Relaxed surfaces of TaTe4 (P4/ncc)

Miller indices refer to the conventional cell with roughly a = 9.3 Å, c = 20.9 Å. A slab's termination, or an adsorbate's site, needn't be the most stable one. Unless it was free, the lattice is the bulk crystal's, which may come from another functional.

A (210) slab (36 Ta and 144 Te atoms), relaxed in r2SCAN+rVV10 with the first 102 atoms held:
180
Lattice="20.6611 0 0 0 20.7325 0 0 0 30.013" pbc="T T F"
Te 0.068 7.548 11.676
Te 6.897 7.363 11.809
Te 13.764 11.316 11.79
Ta 1.752 5.183 11.897
Ta 4.871 5.183 11.897
Ta 8.916 5.183 11.897
Ta 12.082 5.183 11.897
Ta 15.202 5.183 11.897
Ta 19.247 5.183 11.897
Te 6.897 3.003 11.984
Te 13.764 19.783 12.003
Te 0.068 2.819 12.117
Te 13.732 2.81 12.205
Te 10.262 12.998 12.211
Te 20.593 19.917 12.188
Te 6.929 20.004 12.197
Te 17.26 9.689 12.299
Te 3.434 12.781 12.278
Te 17.26 13.073 12.256
Te 10.262 9.644 12.374
Te 3.434 9.711 12.592
Te 17.228 6.875 13.275
Te 10.399 6.942 13.492
Te 3.402 3.513 13.61
Te 17.228 3.805 13.588
Te 3.402 6.897 13.567
Te 10.399 3.588 13.656
Te 6.929 13.776 13.662
Te 20.593 13.768 13.749
Te 13.732 17.315 13.67
Te 0.068 17.402 13.679
Te 13.764 13.583 13.883
Te 6.897 17.535 13.863
Ta 1.414 11.403 13.97
Ta 5.459 11.403 13.97
Ta 8.579 11.403 13.97
Ta 11.745 11.403 13.97
Ta 15.79 11.403 13.97
Ta 18.909 11.403 13.97
Te 6.897 5.27 14.077
Te 13.764 9.223 14.057
Te 20.593 9.038 14.191
Te 0.068 5.404 14.261
Te 13.732 5.491 14.27
Te 6.929 9.03 14.278
Te 10.399 19.218 14.284
Te 3.402 19.293 14.329
Te 3.402 15.909 14.373
Te 10.399 15.863 14.448
Te 17.228 19.001 14.351
Te 17.228 15.931 14.665
Te 3.434 13.095 15.348
Te 17.26 13.117 15.64
Te 10.262 13.162 15.565
Te 6.929 2.802 15.743
Te 17.26 9.732 15.684
Te 10.262 9.807 15.729
Te 3.434 10.025 15.662
Te 13.732 19.996 15.735
Te 20.593 2.889 15.752
Te 0.068 19.987 15.822
Te 13.764 3.023 15.936
Ta 1.752 17.623 16.043
Ta 4.871 17.623 16.043
Ta 8.916 17.623 16.043
Ta 12.082 17.623 16.043
Ta 15.202 17.623 16.043
Ta 19.247 17.623 16.043
Te 6.897 19.803 15.956
Te 13.764 11.49 16.15
Te 6.897 15.443 16.13
Te 20.593 11.624 16.334
Te 6.929 11.711 16.343
Te 0.068 15.258 16.264
Te 17.26 1.396 16.446
Te 3.434 4.488 16.425
Te 10.262 4.705 16.357
Te 17.26 4.78 16.403
Te 13.732 15.249 16.351
Te 10.262 1.351 16.521
Te 3.434 1.418 16.738
Te 17.228 19.314 17.421
Te 10.399 19.382 17.639
Te 17.228 16.245 17.735
Te 3.402 19.336 17.714
Te 6.929 5.483 17.808
Te 13.732 9.022 17.816
Te 0.068 9.109 17.825
Te 3.402 15.952 17.757
Te 10.399 16.027 17.802
Te 20.593 5.475 17.896
Te 13.764 5.29 18.029
Te 6.897 9.242 18.01
Ta 1.414 3.11 18.116
Ta 5.459 3.11 18.116
Ta 8.579 3.11 18.116
Ta 11.745 3.11 18.116
Ta 15.79 3.11 18.116
Ta 18.909 3.11 18.116
Te 13.764 0.93 18.204
Te 6.897 17.71 18.223
Te 20.593 0.745 18.337
Te 20.658 19.206 7.634
Te 6.878 19.016 7.7
Te 10.216 0.162 7.849
Te 13.76 19.426 7.809
Te 17.281 0.322 7.921
Te 3.456 0.143 7.999
Te 17.229 18.336 8.007
Te 10.314 18.19 8.102
Te 3.423 18.21 8.381
Te 6.935 1.286 9.509
Te 20.613 1.385 9.611
Te 0.066 5.318 9.571
Te 13.744 5.253 9.55
Te 13.798 17.42 9.58
Te 20.587 17.386 9.655
Te 13.765 1.226 9.766
Te 6.916 17.325 9.836
Te 6.895 5.023 9.858
Te 10.384 6.463 9.921
Ta 5.356 19.729 9.949
Ta 8.608 19.677 9.899
Ta 11.779 19.724 9.935
Ta 15.758 19.734 9.937
Ta 18.918 19.728 9.875
Ta 1.509 19.761 9.934
Te 3.414 6.547 9.989
Te 3.377 3.495 10.167
Te 10.421 3.514 10.18
Te 17.229 6.468 10.271
Te 17.223 3.502 10.461
Te 3.432 0.75 11.375
Te 10.267 0.762 11.448
Te 13.702 7.529 11.415
Te 17.277 17.991 11.541
Te 17.267 0.703 11.556
Te 6.941 11.493 11.634
Te 20.568 11.522 11.641
Te 10.29 18.018 11.599
Te 3.415 18.223 11.574
Te 17.246 10.802 18.439
Te 10.371 11.008 18.414
Te 0.093 17.503 18.372
Te 13.72 17.533 18.379
Te 3.394 7.59 18.457
Te 3.384 11.034 18.472
Te 6.959 0.764 18.598
Te 10.395 7.531 18.565
Te 17.229 7.543 18.638
Te 3.438 4.791 19.552
Te 3.432 1.825 19.742
Te 10.24 4.779 19.833
Te 17.284 4.798 19.846
Te 17.247 1.746 20.024
Te 10.277 1.83 20.092
Ta 1.744 9.297 20.138
Ta 4.903 9.292 20.076
Ta 8.882 9.302 20.078
Ta 12.053 9.348 20.114
Ta 15.305 9.296 20.064
Ta 19.152 9.264 20.079
Te 13.766 3.27 20.155
Te 6.896 7.067 20.247
Te 13.745 11.701 20.177
Te 20.595 2.975 20.442
Te 0.048 6.908 20.402
Te 0.074 11.639 20.358
Te 6.863 11.605 20.433
Te 6.917 3.04 20.463
Te 13.726 7.007 20.504
Te 17.238 10.815 21.632
Te 10.347 10.835 21.911
Te 17.205 8.15 22.014
Te 3.433 10.689 22.006
Te 3.38 7.971 22.092
Te 10.445 8.131 22.164
Te 6.901 9.599 22.204
Te 13.784 10.01 22.313
Te 0.003 9.82 22.379
